Relaxed structures from a DFT study of HCOOH adsorbed on hydroxylated monoclinic HfO2(-111), with 2.3 terminal OH and 2.3 bridging OH per nm²

They can include metastable forms and reference structures, such as a clean host or a free molecule. Learned potentials proposed many of the starting structures, and made any amorphous part.

A slab (CH14Hf36O80), relaxed in r2SCAN+rVV10 with the first 45 atoms held:
131
Lattice="11.8704 0 0 -4.9449 11.0328 0 0 0 28" pbc="T T F"
H 5.751 0.775 5.004
H 0.148 4.439 5
H 6.411 8.122 5.001
O 6.536 0.742 5.556
O 0.933 4.409 5.553
O 7.196 8.091 5.554
H 7.313 2.317 5.789
H 1.708 5.995 5.787
H -3.897 9.674 5.787
O 7.827 3.063 6.194
O 2.221 6.74 6.193
O -3.384 10.418 6.194
O 10.59 0.437 6.717
O 4.985 4.115 6.717
O -0.62 7.793 6.717
O 4.18 0.523 6.891
O -1.425 4.201 6.891
O 4.84 7.878 6.891
O 1.743 1.992 7.309
Hf 9.5 2.307 7.263
O 8.008 5.67 7.308
Hf 3.895 5.984 7.263
O 2.403 9.348 7.307
Hf -1.71 9.662 7.263
Hf 6.26 0.164 7.485
O 8.253 0.694 7.528
Hf 3.756 2.563 7.468
Hf 0.655 3.841 7.484
O 2.648 4.372 7.528
Hf -1.849 6.241 7.467
Hf 6.92 7.519 7.484
O -2.957 8.05 7.527
Hf 4.416 9.918 7.467
Hf 0.508 0.409 7.787
Hf 6.774 4.087 7.787
Hf 1.168 7.764 7.787
O 5.817 2.115 8.188
O 0.213 5.793 8.187
O 6.478 9.47 8.187
O -0.555 2.245 8.378
O 5.71 5.923 8.378
O 0.104 9.6 8.378
O 8.502 3.201 8.729
O 2.897 6.879 8.728
O -2.708 10.556 8.728
O 3.699 2.773 9.432
O -1.904 6.456 9.444
O 4.365 10.123 9.433
O 6.614 0.148 9.777
O 1.005 3.844 9.798
O 7.286 7.502 9.804
O 0.205 0.296 9.943
O 6.467 3.979 9.938
O 0.868 7.653 9.946
Hf 5.492 1.975 10.292
Hf -0.141 5.672 10.326
Hf 6.164 9.33 10.297
Hf -0.27 2.285 10.544
Hf 6.001 5.96 10.544
Hf 0.394 9.634 10.544
O 4.22 0.415 10.596
O -1.39 4.086 10.602
O 4.886 7.771 10.599
O 9.629 1.678 10.681
O 4.012 5.363 10.676
Hf 2.914 7.186 10.742
O -1.576 9.033 10.7
Hf -2.698 10.847 10.749
Hf 8.507 3.49 10.753
Hf 8.362 0.118 10.979
Hf 2.755 3.793 10.975
Hf -2.82 7.455 11.036
O 1.765 1.802 11.337
O 2.435 9.158 11.345
O 8.026 5.466 11.365
O 7.227 1.943 11.495
O 1.63 5.636 11.541
O -3.964 9.298 11.523
O 4.54 3.003 11.846
O 5.209 10.35 11.848
O -1.067 6.627 11.909
O -0.265 2.58 12.579
O 5.962 6.215 12.576
O 0.408 9.949 12.561
O 8.794 3.489 12.901
O 3.218 7.221 12.898
O -2.41 10.923 12.903
O 2.417 3.667 13.087
O -3.186 7.322 13.135
O 3.094 11.027 13.081
Hf 1.475 1.68 13.487
Hf 7.727 5.348 13.504
Hf 2.129 9.058 13.501
O 5.591 1.418 13.745
Hf 1.985 5.642 13.707
Hf 7.586 1.93 13.803
Hf 4.489 3.219 13.807
O 6.253 8.754 13.766
Hf -3.615 9.294 13.797
Hf 5.153 10.571 13.81
O 0.027 5.074 13.911
O 0.917 7.468 13.936
O 0.24 0.096 13.977
O 6.492 3.781 14.008
Hf -1.131 6.907 13.988
Hf 5.01 7.159 14.041
Hf -0.602 10.843 14.023
Hf -1.275 3.463 14.056
O -1.543 8.988 14.321
O 9.666 1.57 14.416
O 3.995 5.265 14.429
O 9.486 5.241 14.542
O 3.254 1.685 14.578
O 3.915 9.025 14.574
O 0.396 2.618 15.113
O 6.673 6.391 15.102
O 1.074 10.081 15.088
H 7.204 7.144 15.483
H 1.588 10.823 15.5
O 7.306 1.348 15.732
H 0.908 3.228 15.658
O -3.838 8.655 15.716
O 1.79 5.219 15.852
O -1.076 6.974 16.153
H -3.008 8.511 16.185
H 8.095 1.309 16.279
H 0.887 5.243 16.401
H 2.568 5.25 16.416
C -1.107 6.075 17.041
O -0.316 5.116 17.144
H -1.904 6.159 17.798

A slab (CH14Hf36O80), relaxed in r2SCAN+rVV10 with the first 45 atoms held:
131
Lattice="11.8704 0 0 -4.9449 11.0328 0 0 0 28" pbc="T T F"
H 5.751 0.775 5.004
H 0.148 4.439 5
H 6.411 8.122 5.001
O 6.536 0.742 5.556
O 0.933 4.409 5.553
O 7.196 8.091 5.554
H 7.313 2.317 5.789
H 1.708 5.995 5.787
H -3.897 9.674 5.787
O 7.827 3.063 6.194
O 2.221 6.74 6.193
O -3.384 10.418 6.194
O 10.59 0.437 6.717
O 4.985 4.115 6.717
O -0.62 7.793 6.717
O 4.18 0.523 6.891
O -1.425 4.201 6.891
O 4.84 7.878 6.891
O 1.743 1.992 7.309
Hf 9.5 2.307 7.263
O 8.008 5.67 7.308
Hf 3.895 5.984 7.263
O 2.403 9.348 7.307
Hf -1.71 9.662 7.263
Hf 6.26 0.164 7.485
O 8.253 0.694 7.528
Hf 3.756 2.563 7.468
Hf 0.655 3.841 7.484
O 2.648 4.372 7.528
Hf -1.849 6.241 7.467
Hf 6.92 7.519 7.484
O -2.957 8.05 7.527
Hf 4.416 9.918 7.467
Hf 0.508 0.409 7.787
Hf 6.774 4.087 7.787
Hf 1.168 7.764 7.787
O 5.817 2.115 8.188
O 0.213 5.793 8.187
O 6.478 9.47 8.187
O -0.555 2.245 8.378
O 5.71 5.923 8.378
O 0.104 9.6 8.378
O 8.502 3.201 8.729
O 2.897 6.879 8.728
O -2.708 10.556 8.728
O 3.704 2.766 9.434
O -1.907 6.447 9.434
O 4.358 10.131 9.441
O 6.623 0.149 9.797
O 1.007 3.826 9.781
O 7.269 7.508 9.792
O 0.205 0.3 9.94
O 6.471 3.975 9.941
O 0.866 7.655 9.94
Hf 5.499 1.972 10.298
Hf -0.116 5.654 10.294
Hf 6.135 9.347 10.322
Hf -0.27 2.277 10.54
Hf 5.998 5.96 10.544
Hf 0.399 9.636 10.545
O 4.227 0.413 10.609
O -1.385 4.093 10.613
O 4.879 7.766 10.617
O 9.628 1.686 10.691
Hf 8.507 3.496 10.749
O 4.02 5.357 10.672
O -1.582 9.034 10.673
Hf -2.694 10.842 10.742
Hf 2.903 7.17 10.753
Hf 8.385 0.107 11.023
Hf 2.759 3.798 10.976
Hf -2.853 7.475 10.983
O 1.778 1.791 11.338
O 8.031 5.478 11.351
O 2.429 9.147 11.365
O 7.24 1.947 11.521
O 1.624 5.62 11.504
O -3.97 9.308 11.507
O 4.551 3.003 11.851
O -1.058 6.679 11.851
O 5.206 10.346 11.888
O -0.254 2.568 12.567
O 5.982 6.22 12.577
O 0.375 9.896 12.576
O 8.791 3.551 12.911
O 3.186 7.173 12.906
O -2.391 10.885 12.907
O 2.426 3.655 13.076
O -3.188 7.342 13.085
O 3.087 11.009 13.127
Hf 1.492 1.675 13.462
Hf 7.726 5.372 13.507
Hf 2.122 9.021 13.51
O 5.59 1.398 13.762
Hf 7.585 1.936 13.807
Hf 4.492 3.214 13.813
O -0.01 5.064 13.757
Hf 1.981 5.593 13.802
Hf -1.114 6.892 13.811
O 6.257 8.752 13.783
Hf -3.628 9.294 13.789
O 0.257 0.117 13.949
Hf 5.135 10.568 13.936
Hf -1.286 3.481 14
O 6.503 3.78 14.011
Hf 4.992 7.15 14.039
O 0.899 7.437 14.019
Hf -0.596 10.821 14.042
O 9.658 1.626 14.381
O 4.051 5.245 14.418
O -1.549 8.921 14.399
O 3.251 1.665 14.573
O -2.349 5.352 14.571
O 3.885 8.954 14.551
O 0.384 2.666 15.136
O 6.68 6.398 15.108
O 1.072 10.061 15.102
H 0.914 3.432 15.513
H 7.189 7.139 15.512
H 1.596 10.808 15.498
O 7.328 1.314 15.731
O 1.693 4.92 15.717
O -3.866 8.787 15.76
O 5.538 10.535 16.139
H 0.197 1.429 16.156
H -3.023 8.711 16.218
H 8.128 1.237 16.256
H 2.486 4.876 16.259
O 0.314 0.767 16.921
C 6.442 10.783 16.933
H 6.616 10.129 17.792

A slab (CH14Hf36O80), relaxed in r2SCAN+rVV10 with the first 45 atoms held:
131
Lattice="11.8704 0 0 -4.9449 11.0328 0 0 0 28" pbc="T T F"
H 5.751 0.775 5.004
H 0.148 4.439 5
H 6.411 8.122 5.001
O 6.536 0.742 5.556
O 0.933 4.409 5.553
O 7.196 8.091 5.554
H 7.313 2.317 5.789
H 1.708 5.995 5.787
H -3.897 9.674 5.787
O 7.827 3.063 6.194
O 2.221 6.74 6.193
O -3.384 10.418 6.194
O 10.59 0.437 6.717
O 4.985 4.115 6.717
O -0.62 7.793 6.717
O 4.18 0.523 6.891
O -1.425 4.201 6.891
O 4.84 7.878 6.891
O 1.743 1.992 7.309
Hf 9.5 2.307 7.263
O 8.008 5.67 7.308
Hf 3.895 5.984 7.263
O 2.403 9.348 7.307
Hf -1.71 9.662 7.263
Hf 6.26 0.164 7.485
O 8.253 0.694 7.528
Hf 3.756 2.563 7.468
Hf 0.655 3.841 7.484
O 2.648 4.372 7.528
Hf -1.849 6.241 7.467
Hf 6.92 7.519 7.484
O -2.957 8.05 7.527
Hf 4.416 9.918 7.467
Hf 0.508 0.409 7.787
Hf 6.774 4.087 7.787
Hf 1.168 7.764 7.787
O 5.817 2.115 8.188
O 0.213 5.793 8.187
O 6.478 9.47 8.187
O -0.555 2.245 8.378
O 5.71 5.923 8.378
O 0.104 9.6 8.378
O 8.502 3.201 8.729
O 2.897 6.879 8.728
O -2.708 10.556 8.728
O 3.7 2.765 9.444
O -1.905 6.446 9.432
O 4.36 10.117 9.431
O 6.607 0.163 9.808
O 1.016 3.825 9.796
O 7.274 7.501 9.778
O 0.2 0.296 9.937
O 6.473 3.975 9.941
O 0.863 7.657 9.945
Hf 5.466 1.99 10.32
Hf -0.103 5.66 10.295
Hf 6.158 9.326 10.291
Hf -0.268 2.278 10.532
Hf 5.996 5.955 10.545
O 4.218 0.41 10.625
O -1.38 4.095 10.593
O 4.886 7.767 10.61
Hf 0.388 9.642 10.59
O 9.615 1.683 10.666
Hf 8.523 3.515 10.731
O 4.025 5.355 10.678
Hf 2.906 7.168 10.745
O -1.582 9.031 10.684
Hf -2.696 10.839 10.762
Hf 8.368 0.106 10.966
Hf 2.775 3.791 11.016
Hf -2.849 7.471 10.98
O 8.034 5.481 11.347
O 2.437 9.148 11.337
O 1.754 1.786 11.353
O 7.244 1.965 11.529
O 1.635 5.631 11.506
O -3.98 9.295 11.497
O -1.062 6.673 11.848
O 5.211 10.354 11.841
O 4.553 2.984 11.898
O -0.328 2.528 12.564
O 5.988 6.222 12.575
O 0.393 9.905 12.628
O 8.819 3.543 12.887
O 3.207 7.2 12.91
O -2.417 10.838 12.931
O 2.404 3.676 13.089
O -3.182 7.337 13.082
O 3.095 11.012 13.071
Hf 1.429 1.663 13.469
Hf 7.734 5.374 13.501
Hf 2.132 9.014 13.479
Hf 7.598 1.954 13.659
O 6.249 8.747 13.736
O 5.648 1.38 13.829
O -0.02 5.062 13.752
Hf 1.984 5.597 13.802
Hf -1.114 6.896 13.811
Hf -3.616 9.277 13.805
Hf 5.146 10.55 13.804
Hf 4.483 3.214 13.936
O 0.212 0.091 14.007
Hf -1.263 3.481 14.034
O 6.532 3.779 13.976
Hf 5.003 7.146 14.037
O 0.902 7.423 13.972
Hf -0.612 10.858 14.177
O 9.566 1.582 14.445
O 3.197 1.659 14.414
O 4.055 5.266 14.419
O -1.553 8.902 14.425
O -2.353 5.336 14.581
O 3.921 9.014 14.577
O 0.391 2.7 15.091
O 6.689 6.394 15.1
O 1.139 9.945 15.071
H 0.919 3.45 15.479
H 7.201 7.147 15.499
O 1.708 4.974 15.73
O 7.953 8.708 15.739
O 7.366 1.845 15.92
H 1.505 10.298 15.884
H 6.588 2.37 16.205
O 4.805 2.709 16.193
H 2.517 4.905 16.245
O 4.372 0.487 16.332
H -3.122 8.682 16.277
H 8.15 2.097 16.42
C 4.449 1.649 16.796
H 4.213 1.76 17.866

A slab (CH14Hf36O80), relaxed in r2SCAN+rVV10 with the first 45 atoms held:
131
Lattice="11.8704 0 0 -4.9449 11.0328 0 0 0 28" pbc="T T F"
H 5.751 0.775 5.004
H 0.148 4.439 5
H 6.411 8.122 5.001
O 6.536 0.742 5.556
O 0.933 4.409 5.553
O 7.196 8.091 5.554
H 7.313 2.317 5.789
H 1.708 5.995 5.787
H -3.897 9.674 5.787
O 7.827 3.063 6.194
O 2.221 6.74 6.193
O -3.384 10.418 6.194
O 10.59 0.437 6.717
O 4.985 4.115 6.717
O -0.62 7.793 6.717
O 4.18 0.523 6.891
O -1.425 4.201 6.891
O 4.84 7.878 6.891
O 1.743 1.992 7.309
Hf 9.5 2.307 7.263
O 8.008 5.67 7.308
Hf 3.895 5.984 7.263
O 2.403 9.348 7.307
Hf -1.71 9.662 7.263
Hf 6.26 0.164 7.485
O 8.253 0.694 7.528
Hf 3.756 2.563 7.468
Hf 0.655 3.841 7.484
O 2.648 4.372 7.528
Hf -1.849 6.241 7.467
Hf 6.92 7.519 7.484
O -2.957 8.05 7.527
Hf 4.416 9.918 7.467
Hf 0.508 0.409 7.787
Hf 6.774 4.087 7.787
Hf 1.168 7.764 7.787
O 5.817 2.115 8.188
O 0.213 5.793 8.187
O 6.478 9.47 8.187
O -0.555 2.245 8.378
O 5.71 5.923 8.378
O 0.104 9.6 8.378
O 8.502 3.201 8.729
O 2.897 6.879 8.728
O -2.708 10.556 8.728
O 3.696 2.766 9.432
O -1.905 6.436 9.434
O 4.358 10.111 9.436
O 6.611 0.143 9.788
O 1.009 3.827 9.787
O 7.272 7.515 9.802
O 0.205 0.289 9.938
O 6.468 3.983 9.944
O 0.863 7.653 9.938
Hf 5.494 1.982 10.293
Hf -0.106 5.65 10.294
Hf 6.143 9.332 10.294
Hf -0.269 2.273 10.545
Hf 0.388 9.627 10.547
O 4.224 0.411 10.608
O -1.374 4.088 10.625
Hf 5.992 5.962 10.6
O 4.882 7.77 10.625
O 9.626 1.676 10.665
Hf 8.51 3.493 10.747
O 4.022 5.362 10.694
O -1.598 9.034 10.672
Hf -2.691 10.86 10.74
Hf 2.911 7.174 10.76
Hf 8.358 0.122 10.982
Hf 2.756 3.794 10.985
Hf -2.846 7.457 10.977
O 1.764 1.79 11.342
O 8.046 5.47 11.344
O 2.421 9.147 11.359
O 7.236 1.958 11.489
O 1.639 5.634 11.506
O -3.98 9.308 11.545
O 4.543 2.998 11.837
O -1.05 6.683 11.838
O 5.223 10.357 11.853
O -0.295 2.496 12.579
O 6.009 6.238 12.626
O 0.349 9.865 12.581
O 8.801 3.516 12.916
O -2.404 10.884 12.898
O 3.2 7.218 12.965
O 8.018 0.005 13.052
O 2.39 3.628 13.067
O -3.171 7.329 13.081
Hf 1.47 1.684 13.509
Hf 7.727 5.341 13.492
Hf 2.118 9.041 13.51
O 5.595 1.367 13.72
O -0.007 5.056 13.709
Hf -3.62 9.293 13.701
Hf 7.584 1.919 13.809
Hf 4.488 3.199 13.8
Hf 1.999 5.593 13.794
Hf -1.101 6.868 13.798
Hf 5.153 10.592 13.812
O 6.274 8.748 13.862
O 0.271 0.075 14.043
Hf -1.26 3.465 14.033
O 6.51 3.752 14.011
O 0.89 7.442 14.01
Hf -0.603 10.826 14.044
Hf 4.954 7.181 14.188
O 4.055 5.172 14.29
O 9.659 1.569 14.417
O -1.619 8.935 14.441
O 3.904 9.116 14.516
O 3.259 1.648 14.574
O -2.326 5.332 14.566
O 0.416 2.713 15.092
O 6.79 6.346 15.117
O 1.057 10.063 15.101
H 0.935 3.464 15.49
H 1.578 10.808 15.508
O 7.29 1.305 15.723
O 1.698 4.988 15.713
H 7.517 7.654 15.69
O 8.004 8.536 15.799
H 6.461 5.83 15.917
O 4.384 7.095 16.224
H -3.005 8.357 16.194
H 8.059 1.274 16.298
H 2.469 4.958 16.285
O 5.566 5.445 17.191
C 4.645 6.263 17.169
H 3.956 6.325 18.029

A slab (CH14Hf36O80), relaxed in r2SCAN+rVV10 with the first 45 atoms held:
131
Lattice="11.8704 0 0 -4.9449 11.0328 0 0 0 28" pbc="T T F"
H 5.751 0.775 5.004
H 0.148 4.439 5
H 6.411 8.122 5.001
O 6.536 0.742 5.556
O 0.933 4.409 5.553
O 7.196 8.091 5.554
H 7.313 2.317 5.789
H 1.708 5.995 5.787
H -3.897 9.674 5.787
O 7.827 3.063 6.194
O 2.221 6.74 6.193
O -3.384 10.418 6.194
O 10.59 0.437 6.717
O 4.985 4.115 6.717
O -0.62 7.793 6.717
O 4.18 0.523 6.891
O -1.425 4.201 6.891
O 4.84 7.878 6.891
O 1.743 1.992 7.309
Hf 9.5 2.307 7.263
O 8.008 5.67 7.308
Hf 3.895 5.984 7.263
O 2.403 9.348 7.307
Hf -1.71 9.662 7.263
Hf 6.26 0.164 7.485
O 8.253 0.694 7.528
Hf 3.756 2.563 7.468
Hf 0.655 3.841 7.484
O 2.648 4.372 7.528
Hf -1.849 6.241 7.467
Hf 6.92 7.519 7.484
O -2.957 8.05 7.527
Hf 4.416 9.918 7.467
Hf 0.508 0.409 7.787
Hf 6.774 4.087 7.787
Hf 1.168 7.764 7.787
O 5.817 2.115 8.188
O 0.213 5.793 8.187
O 6.478 9.47 8.187
O -0.555 2.245 8.378
O 5.71 5.923 8.378
O 0.104 9.6 8.378
O 8.502 3.201 8.729
O 2.897 6.879 8.728
O -2.708 10.556 8.728
O 3.708 2.779 9.432
O -1.905 6.465 9.437
O 4.366 10.131 9.439
O 6.625 0.149 9.793
O 1.008 3.836 9.784
O 7.282 7.513 9.81
O 0.207 0.297 9.948
O 6.472 3.976 9.943
O 0.862 7.658 9.942
Hf 5.502 1.974 10.295
Hf -0.131 5.666 10.313
Hf 6.14 9.342 10.321
Hf -0.267 2.286 10.538
Hf 6.002 5.963 10.544
Hf 0.395 9.64 10.546
O 4.221 0.418 10.575
O -1.395 4.089 10.575
O 4.881 7.762 10.594
O 9.636 1.675 10.703
Hf 8.51 3.486 10.749
O 4.023 5.36 10.678
Hf 2.905 7.175 10.743
O -1.581 9.038 10.698
Hf -2.69 10.859 10.738
Hf 8.385 0.103 11.017
Hf 2.758 3.803 10.97
Hf -2.828 7.459 11.014
O 1.778 1.811 11.33
O 8.034 5.471 11.355
O 2.425 9.153 11.351
O 7.235 1.938 11.52
O 1.628 5.631 11.504
O -3.96 9.31 11.538
O 4.542 2.989 11.854
O -1.087 6.633 11.884
O 5.183 10.287 11.892
O -0.247 2.64 12.552
O 5.989 6.225 12.583
O 0.386 9.961 12.571
O 8.799 3.526 12.901
O 3.228 7.194 12.887
O -2.365 10.919 12.888
O 2.427 3.687 13.083
O -3.198 7.343 13.143
O 3.091 11.015 13.124
Hf 1.482 1.718 13.46
Hf 7.739 5.339 13.486
Hf 2.137 9.047 13.482
O 0.231 0.148 13.737
Hf -3.619 9.352 13.712
O 5.594 1.404 13.798
Hf 7.593 1.926 13.814
Hf 4.492 3.222 13.813
O -0.002 5.089 13.828
Hf 1.984 5.641 13.754
O 0.895 7.486 13.828
O 6.304 8.725 13.842
Hf -1.143 6.899 13.922
Hf 5.153 10.579 13.938
Hf -1.27 3.486 14.027
O 6.503 3.771 13.994
Hf 4.996 7.154 14.037
Hf -0.604 10.842 14.046
O 9.672 1.608 14.389
O 4.028 5.255 14.426
O -1.621 8.962 14.412
O 3.249 1.684 14.571
O 9.485 5.295 14.574
O 3.897 8.954 14.564
O 0.415 2.682 15.101
O 6.648 6.305 15.134
O 1.052 10.022 15.119
H 1.58 10.762 15.519
H 0.918 3.384 15.55
O 7.346 1.291 15.736
H 7.185 6.854 15.714
O 1.657 5.377 15.794
O -3.919 9.59 15.858
O 5.863 10.431 16.032
H 0.34 6.307 16.148
O -0.484 6.885 16.105
H 8.151 1.227 16.257
H 2.449 5.381 16.338
H -0.179 7.786 16.278
C 6.958 10.054 16.496
H 7.085 10.12 17.587
